Relaxed structures: ZnO/Mg0.25Cd0.125Zn0.625O on GaN(0001)

Each layer is strained to the substrate's lattice, and an alloy is one quasirandom cell.

A superlattice of the two layers (Cd3Mg7O48Zn38), relaxed in r2SCAN:
96
Lattice="6.364 0 0 -3.182 5.5114 0 0 0 32.1321" pbc="T T T"
O 3.173 3.678 0.547
O 1.58 0.913 0.587
O 4.768 0.912 0.563
O -0.007 3.671 0.847
Zn -0.015 1.789 1.344
Zn 3.179 1.842 1.269
Zn -1.645 4.603 1.346
Zn 1.628 4.611 1.341
O 3.18 1.838 3.244
O -0.005 1.82 3.302
O -1.609 4.598 3.302
O 1.603 4.6 3.299
Zn 1.599 0.924 3.981
Zn 4.758 0.924 3.984
Zn -0.002 3.674 3.951
Zn 3.178 3.661 3.986
O 1.595 0.921 5.942
O 4.766 0.921 5.944
O -0.001 3.674 5.923
O 3.18 3.668 5.945
Zn -0.001 1.84 6.623
Zn 3.18 1.837 6.648
Zn -1.589 4.592 6.623
Zn 1.587 4.591 6.625
O -0.001 1.838 8.588
O 3.181 1.837 8.607
O -1.591 4.593 8.588
O 1.589 4.593 8.589
Zn 1.586 0.917 9.286
Zn 4.775 0.917 9.286
Zn -0.001 3.674 9.283
Zn 3.181 3.678 9.284
O 1.588 0.918 11.247
O 4.775 0.917 11.247
O 0 3.673 11.245
O 3.181 3.676 11.245
Zn -0.001 1.838 11.94
Zn 3.181 1.837 11.929
Zn -1.591 4.591 11.935
Zn 1.59 4.592 11.937
O -0.001 1.838 13.901
O 3.183 1.838 13.886
O -1.59 4.588 13.894
O 1.591 4.59 13.898
Zn 1.596 0.914 14.576
Zn 4.768 0.916 14.584
Zn 0 3.678 14.593
Zn 3.183 3.672 14.586
O 1.605 0.928 16.527
O 4.766 0.931 16.542
O 3.187 3.641 16.544
O 0.005 3.654 16.559
Mg 0.009 1.806 17.18
Mg 3.179 1.814 17.224
Zn -1.592 4.604 17.203
Zn 1.602 4.6 17.202
O 0.032 1.721 19.113
O 3.176 1.853 19.193
O 1.712 4.644 19.157
O -1.673 4.656 19.151
Zn 1.607 0.924 19.937
Zn 4.78 0.938 19.861
Mg 3.209 3.675 19.875
Cd 0.016 3.664 20.023
O 4.8 1.064 21.825
O 3.32 3.657 21.826
O 1.609 0.907 21.94
O -0.062 3.64 22.162
Zn 3.197 1.872 22.597
Zn 0.028 1.803 22.701
Mg -1.601 4.611 22.691
Cd 1.69 4.659 22.809
O 3.172 1.835 24.595
O -0.019 1.81 24.681
O -1.63 4.591 24.656
O 1.574 4.583 24.952
Zn 1.597 0.914 25.366
Zn 4.736 0.961 25.429
Zn -0.072 3.647 25.408
Zn 3.205 3.629 25.433
O 1.598 0.93 27.328
O 4.747 0.946 27.379
O -0.027 3.638 27.382
O 3.188 3.619 27.382
Mg -0.002 1.798 28.013
Zn -1.606 4.605 28.025
Zn 1.586 4.593 27.978
Mg 3.164 1.806 28.081
O 0.005 1.716 29.947
O 1.694 4.642 29.942
O 3.173 1.855 30.046
O -1.7 4.65 29.973
Zn 1.592 0.919 30.748
Zn 4.766 0.915 30.708
Mg 3.174 3.686 30.71
Cd 0.002 3.674 30.826

A superlattice of the two layers (Cd4Mg6O48Zn38), relaxed in r2SCAN:
96
Lattice="6.364 0 0 -3.182 5.5114 0 0 0 32.1321" pbc="T T T"
O -0.021 1.811 0.626
O 3.173 1.839 0.556
O -1.634 4.596 0.604
O 1.576 4.59 0.899
Zn 1.592 0.918 1.312
Zn -0.071 3.649 1.332
Zn 4.741 0.965 1.382
Zn 3.203 3.635 1.383
O 1.59 0.919 3.271
O 4.757 0.937 3.33
O -0.026 3.663 3.297
O 3.188 3.658 3.331
Zn 0.003 1.834 3.987
Zn 3.161 1.829 4.023
Zn -1.595 4.601 3.993
Zn 1.576 4.588 3.951
O 0.003 1.835 5.942
O -1.593 4.599 5.946
O 1.586 4.592 5.92
O 3.172 1.833 5.969
Zn 4.775 0.912 6.618
Zn 0.001 3.676 6.617
Zn 3.175 3.682 6.619
Zn 1.582 0.916 6.651
O 1.587 0.918 8.601
O 4.775 0.917 8.575
O 0 3.676 8.574
O 3.18 3.679 8.575
Zn -0.006 1.842 9.267
Zn 3.186 1.841 9.254
Zn -1.591 4.588 9.266
Zn 1.589 4.593 9.266
O -0.003 1.842 11.224
O 3.185 1.841 11.208
O -1.589 4.589 11.223
O 1.59 4.592 11.223
Zn 1.596 0.921 11.887
Zn 4.768 0.921 11.901
Zn 0 3.676 11.92
Zn 3.182 3.671 11.906
O 1.606 0.925 13.839
O 4.761 0.926 13.857
O 0.002 3.676 13.881
O 3.184 3.663 13.862
Zn 0.007 1.823 14.522
Zn -1.596 4.608 14.534
Zn 1.599 4.601 14.539
Zn 3.176 1.833 14.576
O 0.025 1.717 16.461
O 3.171 1.85 16.546
O 1.707 4.64 16.484
O -1.678 4.655 16.474
Zn 4.773 0.928 17.189
Mg 3.205 3.679 17.198
Zn 1.601 0.914 17.263
Cd 0.008 3.668 17.348
O 4.8 1.065 19.147
O 3.324 3.658 19.143
O 1.607 0.906 19.262
O -0.059 3.642 19.484
Zn 3.196 1.873 19.911
Zn 0.027 1.804 20.019
Mg -1.599 4.611 20.009
Cd 1.696 4.659 20.125
O 3.173 1.836 21.903
O -0.023 1.812 21.993
O -1.633 4.59 21.967
O 1.573 4.583 22.263
Zn 1.596 0.914 22.664
Zn 4.734 0.96 22.735
Zn -0.073 3.649 22.714
Zn 3.204 3.629 22.741
O 1.6 0.931 24.615
O 4.75 0.945 24.682
O -0.024 3.641 24.682
O 3.191 3.621 24.686
Mg 0.005 1.8 25.301
Zn -1.602 4.612 25.319
Zn 1.587 4.592 25.28
Mg 3.161 1.804 25.366
O 0.031 1.714 27.225
O 1.703 4.641 27.242
O 3.167 1.851 27.318
O -1.681 4.662 27.26
Zn 4.774 0.929 27.957
Mg 3.198 3.679 27.973
Zn 1.601 0.922 28.055
Cd 0.01 3.663 28.115
O 4.798 1.069 29.916
O 3.318 3.66 29.918
O 1.61 0.911 30.044
O -0.063 3.645 30.252
Zn 3.198 1.877 30.693
Zn 0.025 1.806 30.787
Mg -1.603 4.613 30.778
Cd 1.69 4.665 30.893
